Relaxed surfaces of Pd4PbGeAs2 (Imm2)

Miller indices refer to the conventional cell with roughly a = 3.9 Å, b = 12.3 Å, c = 6.2 Å. A slab's termination, or an adsorbate's site, needn't be the most stable one. Unless it was free, the lattice is the bulk crystal's, which may come from another functional.

A (100) slab with Pb2 beyond the crystal's formula (12 As, 6 Ge, 8 Pb and 24 Pd atoms), relaxed in r2SCAN+rVV10:
50
Lattice="6.3312 0 0 0 12.1393 0 0 0 27.495" pbc="T T F"
Pb 2.66 0 7.687
As 1.618 2.656 8.945
Pb 5.723 6.07 8.939
As 1.618 9.484 8.945
Ge 5.385 0 9.221
Pd 3.206 4.631 9.288
Pd 3.206 7.508 9.288
Pd 3.876 1.92 9.579
Pd 3.876 10.219 9.579
Pd 0.09 1.616 10.853
As 4.797 3.718 10.942
Pd 0.855 4.313 10.939
Pd 0.855 7.826 10.939
As 4.797 8.422 10.942
Pd 0.09 10.523 10.853
Pb 2.486 0 11.112
Ge 2.537 6.07 11.107
Ge 5.624 0 12.628
Pd 4.111 1.935 12.674
Pd 4.111 10.205 12.674
As 1.629 2.715 12.773
As 1.629 9.424 12.773
Pb 5.94 6.07 12.95
Pd 3.302 4.612 12.997
Pd 3.302 7.527 12.997
Pb 2.775 0 14.545
Pd 0.136 1.458 14.498
Pd 0.136 10.681 14.498
As 4.795 3.355 14.722
As 4.795 8.785 14.722
Pd 0.945 4.135 14.821
Pd 0.945 8.004 14.821
Ge 2.458 6.07 14.867
Ge 5.703 0 16.388
Pb 5.651 6.07 16.383
Pd 4.02 1.757 16.556
As 1.631 2.352 16.553
Pd 3.256 4.453 16.642
Pd 3.256 7.686 16.642
As 1.631 9.787 16.553
Pd 4.02 10.383 16.556
Pd 0.711 4.15 17.916
Pd 0.711 7.989 17.916
Pd 0.04 1.438 18.207
Pd 0.04 10.701 18.207
Ge 2.219 6.07 18.274
Pb 2.557 0 18.556
As 4.784 3.414 18.55
As 4.784 8.725 18.55
Pb 5.825 6.07 19.808

A (100) slab with As4GePb3Pd2 beyond the crystal's formula (14 As, 6 Ge, 8 Pb and 22 Pd atoms), relaxed in r2SCAN+rVV10:
50
Lattice="6.3312 0 0 0 12.1393 0 0 0 27.495" pbc="T T F"
Pb 2.294 12.041 7.56
As 5.077 8.966 7.795
As 0.974 9.392 8.938
Ge 6.065 0.118 9.02
Pb 5.593 6.244 8.985
As 1.672 2.418 9.202
Pd 3.206 8.003 9.323
Pd 4.118 10.717 9.267
Pd 3.973 1.493 9.56
As 4.764 3.481 10.744
Ge 2.616 6.01 10.69
Pd 0.92 4.231 10.877
Pd 0.856 7.793 10.962
As 4.787 8.658 11.034
Pd 0.09 1.522 11.099
Pd 0.082 10.609 11.054
Pb 2.505 12.017 11.171
Pd 4.036 1.842 12.712
Pd 3.307 4.59 12.663
As 1.631 2.658 12.789
Pb 5.872 6.016 12.756
Pd 3.196 7.52 12.76
As 1.574 9.425 12.906
Pd 4.034 10.238 12.856
Ge 5.637 12.095 12.907
As 4.74 3.355 14.589
Pd 0.868 4.168 14.639
Ge 2.472 6.025 14.588
Pd 0.03 1.45 14.735
As 4.797 8.727 14.706
Pb 2.706 12.085 14.739
Pd 0.871 7.912 14.783
Pd 0.142 10.659 14.832
Pb 5.67 5.947 16.324
Pd 3.248 4.54 16.441
Pd 3.255 7.592 16.396
Pd 4.021 1.723 16.533
As 1.621 2.589 16.461
Pd 4.086 10.301 16.618
As 1.598 9.551 16.752
Ge 5.781 12.079 16.805
Pd 0.808 7.562 17.935
Pd 0.04 1.933 18.172
Pd 0.953 4.647 18.228
As 4.838 8.488 18.293
Pb 2.427 0.174 18.51
Ge 2.9 6.187 18.475
As 4.139 3.322 18.557
As 1.912 2.896 19.7
Pb 5.46 5.972 19.935

A (100) slab with GePb3 beyond the crystal's formula (22 As, 12 Ge, 14 Pb and 44 Pd atoms), relaxed in r2SCAN+rVV10:
92
Lattice="12.6623 0 0 6.3312 12.1393 0 0 0 25.6272" pbc="T T F"
Pb 16.613 12.03 7.395
As 14.219 3.493 7.461
Pb 10.292 12.12 7.481
Ge 10.443 6.106 7.643
Pd 12.628 1.587 7.767
Pd 11.933 4.282 8.003
Pb 13.465 6.472 8.701
As 11.139 9.533 8.891
Ge 6.647 0.012 8.988
As 4.755 2.545 9.006
Pb 6.809 6.025 8.973
As 17.331 9.681 8.985
As 10.823 2.423 9.124
Ge 7.101 11.96 9.095
Pd 9.383 4.516 9.234
Pd 9.529 7.607 9.232
Pd 2.377 1.766 9.256
Pd 3.01 4.504 9.268
Pd 15.797 7.777 9.31
Pd 8.523 1.573 9.419
Pd 8.835 10.291 9.393
Pd 14.948 10.601 9.382
As 7.779 3.505 10.875
Pd 5.375 4.233 10.927
Pd 11.788 4.151 10.915
Ge 3.832 6.108 10.935
Pd 11.872 7.85 10.901
Pd 5.49 7.886 10.945
As 7.879 8.518 10.893
As 14.228 8.748 10.93
Pd 6.28 10.545 10.924
Pd 12.506 10.601 10.944
Pd 12.587 1.435 10.998
Pd 6.163 1.524 10.994
As 14.182 3.468 10.956
Ge 10.238 6.034 10.987
Pb 3.707 0 11.065
Pb 16.422 12.116 11.128
Pd 2.226 1.884 12.814
Pd 8.496 1.922 12.814
As 4.676 2.659 12.814
As 11.032 2.701 12.814
Pd 3.037 4.592 12.814
Pd 9.354 4.571 12.814
Pb 6.773 6.038 12.814
Pb 13.126 6.055 12.814
Pd 9.382 7.507 12.814
Pd 15.736 7.573 12.814
As 11.074 9.395 12.814
As 17.429 9.49 12.814
Pd 8.612 10.178 12.814
Pd 14.94 10.29 12.814
Ge 7.044 12.055 12.814
Ge 13.311 12.116 12.814
Pb 16.422 12.116 14.499
Pb 3.707 0 14.562
Pd 12.587 1.435 14.629
Pd 6.163 1.524 14.633
Ge 10.238 6.034 14.64
As 14.182 3.468 14.671
Pd 5.375 4.233 14.7
Pd 11.788 4.151 14.712
Ge 3.832 6.108 14.692
Pd 11.872 7.85 14.727
Pd 5.49 7.886 14.682
As 7.879 8.518 14.734
As 14.228 8.748 14.697
Pd 6.28 10.545 14.703
Pd 12.506 10.601 14.683
As 7.779 3.505 14.753
Pd 8.523 1.573 16.208
Pd 8.835 10.291 16.235
Pd 14.948 10.601 16.245
Pd 15.797 7.777 16.317
Pd 2.377 1.766 16.372
Pd 3.01 4.504 16.359
Pd 9.383 4.516 16.393
Pd 9.529 7.607 16.395
As 10.823 2.423 16.503
Ge 7.101 11.96 16.532
Ge 6.647 0.012 16.639
As 4.755 2.545 16.622
As 17.331 9.681 16.642
Pb 6.809 6.025 16.654
As 11.139 9.533 16.736
Pb 13.465 6.472 16.926
Pd 11.933 4.282 17.624
Pd 12.628 1.587 17.86
Ge 10.443 6.106 17.984
Pb 10.292 12.12 18.146
As 14.219 3.493 18.166
Pb 16.613 12.03 18.232

A (100) slab with Pb4Pd2 beyond the crystal's formula (20 As, 10 Ge, 14 Pb and 42 Pd atoms), relaxed in r2SCAN+rVV10:
86
Lattice="12.6623 0 0 6.3312 12.1393 0 0 0 25.6272" pbc="T T F"
As 9.9 2.896 7.411
Pb 16.277 12.094 7.374
Pb 10.529 12.133 7.573
Pd 11.474 1.924 8.949
Pb 13.307 5.907 8.941
Pd 8.355 1.919 9.021
As 4.788 2.524 9.032
Pb 6.938 6.077 9.016
As 17.389 9.438 9.031
Ge 0.517 0.134 9.094
As 10.986 9.589 9.06
Ge 13.313 12.029 9.052
Pd 9.429 4.527 9.187
Pd 3.205 4.478 9.337
Pd 15.806 7.518 9.349
Pd 9.428 7.596 9.319
Pd 8.66 10.514 9.363
Pd 2.438 1.661 9.472
Pd 15.111 10.309 9.478
Pd 11.889 4.092 10.834
Pd 11.854 7.907 10.844
As 7.885 8.635 10.842
Pb 10.062 0.256 10.866
Pd 6.297 1.5 10.943
As 7.96 3.487 10.859
As 14.284 3.487 10.907
Ge 10.355 5.997 10.899
As 14.237 8.529 10.91
Pd 6.196 10.602 10.852
Pd 5.591 4.209 10.98
Ge 3.978 6.028 11.026
Pd 12.636 10.574 11.016
Pd 5.514 7.921 11.142
Pb 10.17 12.048 11.12
Pd 12.792 1.436 11.243
Ge 7.148 0.004 12.814
Pd 2.454 1.766 12.814
Pd 8.671 1.93 12.814
As 4.849 2.604 12.814
As 11.154 2.707 12.814
Pd 3.124 4.519 12.814
Pd 9.509 4.58 12.814
Pb 6.963 6.018 12.814
Pb 13.157 6.012 12.814
Pd 9.526 7.434 12.814
Pd 15.748 7.532 12.814
As 11.151 9.353 12.814
As 17.379 9.661 12.814
Pd 8.669 10.064 12.814
Pd 14.934 10.199 12.814
Ge 7.143 11.895 12.814
Pd 12.792 1.436 14.384
Pd 5.514 7.921 14.485
Pb 10.17 12.048 14.508
Pd 5.591 4.209 14.647
Ge 3.978 6.028 14.601
Pd 12.636 10.574 14.611
Pd 6.297 1.5 14.684
As 14.284 3.487 14.72
Ge 10.355 5.997 14.728
As 14.237 8.529 14.718
Pb 10.062 0.256 14.762
As 7.96 3.487 14.768
Pd 11.889 4.092 14.793
Pd 11.854 7.907 14.783
As 7.885 8.635 14.785
Pd 6.196 10.602 14.775
Pd 15.111 10.309 16.149
Pd 2.438 1.661 16.155
Pd 3.205 4.478 16.291
Pd 15.806 7.518 16.278
Pd 9.428 7.596 16.308
Pd 8.66 10.514 16.264
Pd 9.429 4.527 16.44
Ge 0.517 0.134 16.533
Pd 8.355 1.919 16.606
As 4.788 2.524 16.596
Pb 6.938 6.077 16.611
As 17.389 9.438 16.596
As 10.986 9.589 16.567
Ge 13.313 12.029 16.575
Pd 11.474 1.924 16.678
Pb 13.307 5.907 16.687
Pb 10.529 12.133 18.054
As 9.9 2.896 18.216
Pb 16.277 12.094 18.254

A (100) slab with As2Ge2Pb4Pd2 beyond the crystal's formula (22 As, 12 Ge, 14 Pb and 42 Pd atoms), relaxed in r2SCAN+rVV10:
90
Lattice="12.6623 0 0 6.3312 12.1393 0 0 0 27.495" pbc="T T F"
Pb 10.055 0.219 7.599
As 17.676 10.139 8.862
As 11.005 2.563 9.084
Pb 7.069 6.099 9.099
Pb 13.358 6.12 9.099
Ge 0.442 0.001 9.312
As 4.548 2.56 9.266
Pd 3.021 4.494 9.416
Ge 13.535 12.078 9.435
Pd 9.446 4.514 9.45
Pd 15.221 10.302 9.539
Pd 8.695 1.826 9.684
Pd 2.307 1.712 9.772
Pb 10.09 11.624 10.51
As 8.044 8.414 10.815
As 14.345 8.384 10.791
Ge 3.656 6.218 10.929
Ge 9.935 6.349 10.861
Pd 6.173 1.638 10.991
Pd 12.449 1.769 11.038
As 7.775 3.702 10.982
As 14.107 3.712 11.03
Pd 5.395 4.444 11.037
Pd 6.334 10.322 11.013
Pd 12.674 10.39 10.959
Pd 11.761 4.59 11.1
Pd 5.676 7.581 11.147
Pb 16.577 12.129 11.138
Pd 11.96 7.655 11.186
Pd 2.276 1.887 12.634
Pd 14.977 10.16 12.617
Ge 7.096 12.103 12.609
Pd 8.503 1.969 12.747
As 11.08 9.462 12.718
Pd 8.624 10.206 12.656
Ge 13.375 12.09 12.689
As 4.69 2.665 12.767
As 17.46 9.292 12.811
As 11.004 2.83 12.859
Pd 3.077 4.604 12.947
Pd 9.364 4.69 12.876
Pd 15.728 7.493 12.994
Pd 9.387 7.561 12.962
Pb 6.819 6.029 13.12
Pb 13.154 6.033 13.087
Pb 9.984 12.098 14.375
Pb 16.319 12.102 14.408
Pd 12.563 1.424 14.501
Pd 6.221 1.491 14.533
Pd 6.243 10.674 14.548
As 14.17 8.9 14.636
Pd 12.529 10.76 14.619
As 14.294 3.223 14.684
Pd 11.669 8.039 14.748
As 7.856 8.734 14.728
As 7.914 3.393 14.777
Pd 5.459 4.136 14.839
Ge 10.21 6.021 14.806
Pd 11.811 4.09 14.878
Ge 3.931 6.033 14.886
Pd 5.442 7.957 14.861
Pd 2.51 1.512 16.348
Pd 8.794 1.586 16.309
Pb 13.411 6.059 16.357
Pd 14.926 10.66 16.395
Pd 3.169 4.252 16.482
Pd 9.508 4.32 16.536
Pd 9.339 7.707 16.504
Pd 15.615 7.838 16.457
As 10.941 9.771 16.513
As 17.273 9.782 16.465
Pd 8.561 10.514 16.458
Ge 0.49 0.148 16.566
Ge 6.77 0.28 16.634
As 4.878 2.345 16.68
As 11.179 2.315 16.704
Pb 6.924 5.554 16.985
Pd 5.473 7.782 17.723
Pd 11.861 7.895 17.811
Pd 12.056 4.232 17.956
Pd 12.611 10.583 18.045
Ge 10.37 6.008 18.06
Pd 6.186 10.564 18.079
Ge 3.608 6.071 18.183
As 7.714 8.63 18.229
Pb 3.903 0.029 18.396
Pb 10.193 0.05 18.396
As 14.171 8.633 18.411
As 14.51 4.069 18.633
Pb 13.221 6.288 19.896

A (100) slab with As2GePb3Pd2 beyond the crystal's formula (12 As, 6 Ge, 8 Pb and 22 Pd atoms), relaxed in r2SCAN+rVV10:
48
Lattice="6.3312 0 0 0 12.1393 0 0 0 27.495" pbc="T T F"
Pb 2.323 0.064 7.719
Pb 5.53 6.095 8.975
As 1.7 9.687 9.038
As 1.588 2.498 9.226
Ge 5.831 0.09 9.327
Pd 3.206 7.725 9.385
Pd 3.914 1.707 9.692
Pd 4.014 10.505 9.652
As 4.593 3.786 10.782
Pd 0.733 4.477 10.822
Ge 2.741 5.842 10.818
As 4.857 8.473 10.917
Pd 0.862 7.542 10.993
Pd 0.184 10.382 10.981
Pd 0.04 1.806 11.119
Pb 2.391 0.013 11.229
Pd 4.107 10.172 12.631
Pd 4.047 1.947 12.687
Ge 5.603 12.136 12.676
As 1.587 2.804 12.839
As 1.623 9.282 12.783
Pd 3.311 7.463 12.864
Pd 3.317 4.624 12.969
Pb 5.919 5.991 12.958
Pd 0.151 10.693 14.526
Pb 2.753 12.06 14.537
Pd 0.145 1.393 14.631
As 4.788 3.212 14.712
As 4.753 8.873 14.656
Ge 2.437 6.067 14.819
Pd 0.882 8.017 14.808
Pd 0.942 4.103 14.864
Pb 5.556 6.083 16.266
Pd 3.206 7.876 16.376
Pd 4.028 1.472 16.502
Pd 3.35 4.313 16.514
As 1.692 2.403 16.578
As 1.427 9.855 16.713
Pd 3.898 10.546 16.673
Ge 5.907 11.912 16.677
Pd 0.848 4.435 17.843
Pd 0.749 7.776 17.803
Pd 0.04 1.655 18.11
Ge 2.665 6.159 18.168
As 4.754 8.568 18.269
Pb 2.364 0.026 18.52
As 4.865 3.617 18.457
Pb 5.488 6.134 19.776

A (100) slab with As2Pb2 beyond the crystal's formula (12 As, 5 Ge, 7 Pb and 20 Pd atoms), relaxed in r2SCAN+rVV10:
44
Lattice="6.3312 0 0 0 12.1393 0 0 0 25.6272" pbc="T T F"
Pb 2.265 0.006 7.506
As 5.094 8.956 7.768
Ge 6.001 0.057 8.945
Pb 5.635 6.177 8.878
As 0.988 9.381 8.912
As 1.697 2.539 9.012
Pd 4.066 10.699 9.187
Pd 3.345 4.381 9.313
Pd 3.198 7.963 9.266
Pd 4.004 1.537 9.467
Ge 2.575 6.074 10.822
As 4.845 3.423 10.909
Pd 0.903 4.255 10.884
Pd 0.807 7.776 10.906
Pd 0.157 1.501 10.985
As 4.75 8.644 10.992
Pd 0.073 10.608 10.99
Pb 2.553 12.059 11.117
Ge 5.639 0.016 12.814
Pd 4.041 1.878 12.814
As 1.621 2.728 12.814
Pd 3.324 4.63 12.814
Pb 5.894 5.992 12.814
Pd 3.185 7.511 12.814
As 1.553 9.37 12.814
Pd 4.06 10.226 12.814
Pb 2.553 12.059 14.511
Pd 0.157 1.501 14.642
As 4.75 8.644 14.636
Pd 0.073 10.608 14.637
As 4.845 3.423 14.718
Pd 0.903 4.255 14.743
Pd 0.807 7.776 14.722
Ge 2.575 6.074 14.805
Pd 4.004 1.537 16.16
Pd 3.345 4.381 16.314
Pd 3.198 7.963 16.361
Pd 4.066 10.699 16.44
As 1.697 2.539 16.615
Ge 6.001 0.057 16.682
Pb 5.635 6.177 16.749
As 0.988 9.381 16.715
As 5.094 8.956 17.859
Pb 2.265 0.006 18.122

A (100) slab with As4Ge2Pb6Pd2 beyond the crystal's formula (24 As, 12 Ge, 16 Pb and 42 Pd atoms), relaxed in r2SCAN+rVV10:
94
Lattice="6.3312 0 0 0 24.2785 0 0 0 27.495" pbc="T T F"
Pb 2.337 24.158 7.707
Pb 2.247 12.192 7.783
As 1.705 2.412 9.035
Pb 5.5 6.048 9.017
Pb 5.382 18.19 9.057
As 1.667 21.723 9.217
As 1.537 9.734 9.257
As 1.669 14.659 9.255
Ge 5.843 24.199 9.312
Pd 3.18 4.393 9.443
Ge 5.855 12.095 9.371
Pd 4.029 1.643 9.636
Pd 3.869 10.531 9.731
Pd 3.951 13.759 9.725
Pd 3.973 22.542 9.681
Ge 2.837 18.194 10.735
Ge 2.708 6.303 10.836
As 4.56 8.398 10.773
As 4.696 15.855 10.786
Pd 0.89 16.647 10.829
As 4.725 20.506 10.808
As 4.857 3.647 10.943
Pd 0.708 7.69 10.852
Pd 0.891 19.741 10.858
Pd 0.186 1.735 10.992
Pd 0.845 4.587 11.032
Pd 0.077 13.936 11.09
Pd 0.104 22.461 11.08
Pd 6.327 10.355 11.164
Pb 2.432 24.266 11.206
Pb 2.306 12.154 11.312
Pd 4.074 22.315 12.627
Ge 5.625 0.001 12.667
Pd 4.129 1.952 12.697
Pd 3.998 10.203 12.691
Pd 4.056 14.113 12.655
As 1.648 2.792 12.798
As 1.554 9.301 12.844
Ge 5.56 12.159 12.752
As 1.586 15.017 12.806
Pd 3.329 16.796 12.841
As 1.603 21.39 12.794
Pd 3.293 4.659 12.857
Pb 5.959 18.173 12.886
Pd 3.331 19.612 12.866
Pb 5.902 6.149 12.967
Pd 3.317 7.513 12.977
Pd 0.152 22.836 14.518
Pb 2.737 24.199 14.528
Pd 0.127 1.411 14.638
Pd 0.166 10.736 14.629
Pb 2.794 12.175 14.609
As 4.814 3.278 14.697
As 4.768 8.959 14.702
Pd 0.163 13.552 14.654
As 4.752 15.331 14.689
Ge 2.394 18.189 14.743
As 4.72 21.047 14.651
Pd 0.963 4.118 14.798
Ge 2.46 6.068 14.828
Pd 0.891 16.235 14.84
Pd 0.832 20.145 14.804
Pd 0.908 8.033 14.868
Pb 5.472 18.194 16.183
Pb 5.598 6.082 16.289
Pd 3.161 19.993 16.331
Pd 3.27 7.887 16.415
Pd 3.242 16.412 16.405
Pd 4.01 1.483 16.463
Pd 3.352 4.335 16.503
As 1.692 2.422 16.552
Pd 4.056 10.607 16.637
Pd 3.874 22.658 16.643
As 1.56 9.842 16.687
Pd 4.056 13.701 16.666
As 1.531 14.493 16.709
As 1.395 21.95 16.722
Ge 5.873 24.045 16.659
Ge 6.002 12.154 16.76
Pd 0.808 7.806 17.814
Pd 0.785 16.589 17.77
Pd 0.704 19.817 17.764
Pd 0.863 4.427 17.859
Pd 0.014 1.676 18.052
Ge 2.69 18.253 18.124
Ge 2.678 6.149 18.183
As 4.834 15.689 18.24
As 4.703 20.614 18.238
As 4.833 8.625 18.278
Pb 2.216 12.158 18.438
Pb 2.334 0.022 18.478
As 4.871 3.657 18.46
Pb 5.413 18.157 19.712
Pb 5.503 6.19 19.788

A (100) slab with Ge2Pb2 beyond the crystal's formula (24 As, 14 Ge, 14 Pb and 48 Pd atoms), relaxed in r2SCAN+rVV10:
100
Lattice="12.6623 0 0 6.3312 12.1393 0 0 0 25.6272" pbc="T T F"
Pb 10.152 0 7.192
As 14.23 3.352 7.328
As 7.898 8.787 7.328
Pb 3.748 0 7.425
Pd 12.657 1.45 7.644
Ge 10.441 5.976 7.622
Ge 4.11 6.164 7.622
Pd 6.326 10.69 7.644
Pd 11.976 4.152 7.935
Pd 5.645 7.987 7.935
Pb 6.979 5.709 8.8
Pb 13.31 6.43 8.8
Ge 6.567 0 8.937
As 4.837 2.527 8.934
As 11.168 9.612 8.934
As 10.909 2.327 9.12
Pd 3.098 4.518 9.082
Pd 9.43 7.621 9.082
As 17.241 9.812 9.12
Pd 9.415 4.348 9.17
Pd 15.747 7.791 9.17
Ge 0.869 0 9.342
Pd 2.443 1.866 9.284
Pd 8.775 10.273 9.284
Pd 8.554 1.486 9.355
Pd 14.885 10.653 9.355
As 7.821 3.402 10.914
Pd 5.41 4.252 10.854
Pd 11.808 4.254 10.867
Ge 10.148 6.032 10.89
Ge 3.816 6.107 10.89
Pd 5.477 7.885 10.867
Pd 11.741 7.887 10.854
As 14.152 8.737 10.914
Pb 3.723 0 11.041
Pd 6.172 1.512 10.977
As 14.219 3.6 10.951
As 7.888 8.539 10.951
Pd 12.504 10.627 10.977
Pd 12.595 1.558 11.06
Pd 6.264 10.582 11.06
Pb 10.065 0 11.167
Ge 0.786 0 12.814
Ge 7.003 0 12.814
Pd 8.559 1.907 12.814
Pd 2.283 1.955 12.814
As 4.71 2.727 12.814
As 11.045 2.767 12.814
Pd 3.049 4.639 12.814
Pd 9.347 4.61 12.814
Pb 6.732 6.044 12.814
Pb 13.063 6.095 12.814
Pd 9.38 7.5 12.814
Pd 15.679 7.529 12.814
As 11.041 9.413 12.814
As 17.377 9.372 12.814
Pd 8.614 10.184 12.814
Pd 14.89 10.232 12.814
Pb 10.065 0 14.46
Pb 3.723 0 14.586
Pd 12.595 1.558 14.568
Pd 6.264 10.582 14.568
Pd 6.172 1.512 14.651
As 7.821 3.402 14.713
As 14.219 3.6 14.676
Ge 10.148 6.032 14.738
Ge 3.816 6.107 14.738
As 7.888 8.539 14.676
As 14.152 8.737 14.713
Pd 12.504 10.627 14.651
Pd 5.41 4.252 14.774
Pd 11.808 4.254 14.76
Pd 5.477 7.885 14.76
Pd 11.741 7.887 14.774
Ge 0.869 0 16.285
Pd 8.554 1.486 16.272
Pd 2.443 1.866 16.343
Pd 8.775 10.273 16.343
Pd 14.885 10.653 16.272
As 10.909 2.327 16.507
Pd 9.415 4.348 16.457
Pd 3.098 4.518 16.546
Pd 9.43 7.621 16.546
Pd 15.747 7.791 16.457
As 17.241 9.812 16.507
Ge 6.567 0 16.69
As 4.837 2.527 16.693
As 11.168 9.612 16.693
Pb 6.979 5.709 16.827
Pb 13.31 6.43 16.827
Pd 11.976 4.152 17.692
Pd 5.645 7.987 17.692
Pd 12.657 1.45 17.983
Ge 10.441 5.976 18.005
Ge 4.11 6.164 18.005
Pd 6.326 10.69 17.983
Pb 3.748 0 18.203
As 14.23 3.352 18.299
As 7.898 8.787 18.299
Pb 10.152 0 18.435

A (100) slab with GePb beyond the crystal's formula (12 As, 7 Ge, 7 Pb and 24 Pd atoms), relaxed in r2SCAN+rVV10:
50
Lattice="6.3312 0 0 0 12.1393 0 0 0 25.6272" pbc="T T F"
Pb 2.553 12.089 7.318
As 4.822 3.417 7.359
Pd 0.125 1.553 7.618
Ge 2.235 6.091 7.584
Pd 0.72 4.273 7.992
Pb 5.629 6.527 8.746
As 1.539 9.633 8.879
Ge 5.72 11.963 9.041
As 1.755 2.402 9.179
Pd 3.348 4.503 9.166
Pd 3.081 7.689 9.155
Pd 4.137 1.726 9.258
Pd 3.859 10.392 9.37
Pd 0.935 4.209 10.876
Ge 2.475 6.085 10.936
Pd 0.792 7.847 10.901
Pd 0.085 10.548 10.908
Pd 0.116 1.463 11.049
As 4.861 3.493 10.958
As 4.727 8.638 10.953
Pb 2.607 12.125 11.081
Pd 4.126 1.898 12.814
As 1.641 2.736 12.814
Pd 3.315 4.603 12.814
Pb 5.898 6.049 12.814
Pd 3.233 7.551 12.814
As 1.54 9.462 12.814
Pd 4.01 10.247 12.814
Ge 5.65 12.047 12.814
Pb 2.607 12.125 14.546
Pd 0.116 1.463 14.578
As 4.861 3.493 14.669
Ge 2.475 6.085 14.691
Pd 0.792 7.847 14.726
As 4.727 8.638 14.674
Pd 0.085 10.548 14.719
Pd 0.935 4.209 14.751
Pd 3.859 10.392 16.257
Pd 4.137 1.726 16.369
As 1.755 2.402 16.448
Pd 3.348 4.503 16.461
Pd 3.081 7.689 16.473
Ge 5.72 11.963 16.586
As 1.539 9.633 16.748
Pb 5.629 6.527 16.881
Pd 0.72 4.273 17.635
Pd 0.125 1.553 18.009
Ge 2.235 6.091 18.043
As 4.822 3.417 18.268
Pb 2.553 12.089 18.309

A (100) slab with As2GePb3 beyond the crystal's formula (12 As, 6 Ge, 8 Pb and 20 Pd atoms), relaxed in r2SCAN+rVV10:
46
Lattice="6.3312 0 0 0 12.1393 0 0 0 27.495" pbc="T T F"
Pb 2.28 0 7.78
Pb 5.37 6.07 9.081
As 1.647 2.466 9.253
As 1.647 9.673 9.253
Ge 5.871 0 9.371
Pd 3.951 1.639 9.728
Pd 3.951 10.5 9.728
Ge 2.818 6.07 10.748
As 4.703 3.729 10.803
As 4.703 8.41 10.803
Pd 0.884 4.502 10.866
Pd 0.884 7.637 10.866
Pd 0.074 1.792 11.12
Pd 0.074 10.347 11.12
Pb 2.348 0 11.295
Ge 5.585 0 12.747
Pd 4.059 1.956 12.672
Pd 4.059 10.183 12.672
As 1.6 2.861 12.816
As 1.6 9.278 12.816
Pd 3.326 4.655 12.851
Pb 5.956 6.07 12.889
Pd 3.326 7.485 12.851
Pb 2.79 0 14.606
Pd 0.161 1.415 14.644
Pd 0.161 10.724 14.644
As 4.766 3.208 14.679
Ge 2.419 6.07 14.748
As 4.766 8.931 14.679
Pd 0.893 4.114 14.823
Pd 0.893 8.026 14.823
Pb 5.513 6.07 16.2
Pd 3.239 4.278 16.375
Pd 3.239 7.861 16.375
Pd 4.05 1.568 16.629
Pd 4.05 10.572 16.629
Ge 5.983 0 16.747
As 1.537 2.34 16.692
As 1.537 9.799 16.692
Pd 0.785 4.431 17.768
Pd 0.785 7.709 17.768
Ge 2.705 6.07 18.124
As 4.812 3.604 18.242
As 4.812 8.536 18.242
Pb 2.204 0 18.414
Pb 5.445 6.07 19.716

A (100) slab (12 As, 6 Ge, 6 Pb and 24 Pd atoms), relaxed in r2SCAN+rVV10:
48
Lattice="6.3312 0 0 0 12.1393 0 0 0 23.7593" pbc="T T F"
Pb 2.621 0 7.055
As 4.794 3.294 7.168
As 4.794 8.845 7.168
Pd 0.088 1.415 7.444
Pd 0.088 10.725 7.444
Ge 2.169 6.07 7.454
Pd 0.71 4.131 7.73
Pd 0.71 8.008 7.73
Pd 3.257 4.433 9.007
Pd 3.257 7.706 9.007
Pd 4.024 1.715 9.067
As 1.642 2.365 9.095
Pb 5.614 6.07 9.058
As 1.642 9.774 9.095
Pd 4.024 10.424 9.067
Ge 5.737 0 9.266
Ge 2.442 6.07 10.745
Pd 0.888 4.167 10.788
Pd 0.888 7.972 10.788
As 4.777 3.338 10.913
As 4.777 8.801 10.913
Pb 2.757 0 11.132
Pd 0.133 1.462 11.161
Pd 0.133 10.677 11.161
Pd 3.299 4.608 12.598
Pb 5.923 6.07 12.627
Pd 3.299 7.531 12.598
As 1.611 2.732 12.847
As 1.611 9.408 12.847
Ge 5.608 0 13.015
Pd 4.053 1.903 12.972
Pd 4.053 10.237 12.972
Ge 2.571 6.07 14.494
Pb 2.449 0 14.701
As 4.808 3.704 14.665
Pd 0.859 4.354 14.692
Pd 0.859 7.785 14.692
As 4.808 8.435 14.665
Pd 0.092 1.636 14.752
Pd 0.092 10.503 14.752
Pd 3.876 1.938 16.03
Pd 3.876 10.201 16.03
Ge 5.334 0 16.305
Pd 3.254 4.655 16.315
Pd 3.254 7.484 16.315
As 1.628 2.775 16.592
As 1.628 9.364 16.592
Pb 5.787 6.07 16.705
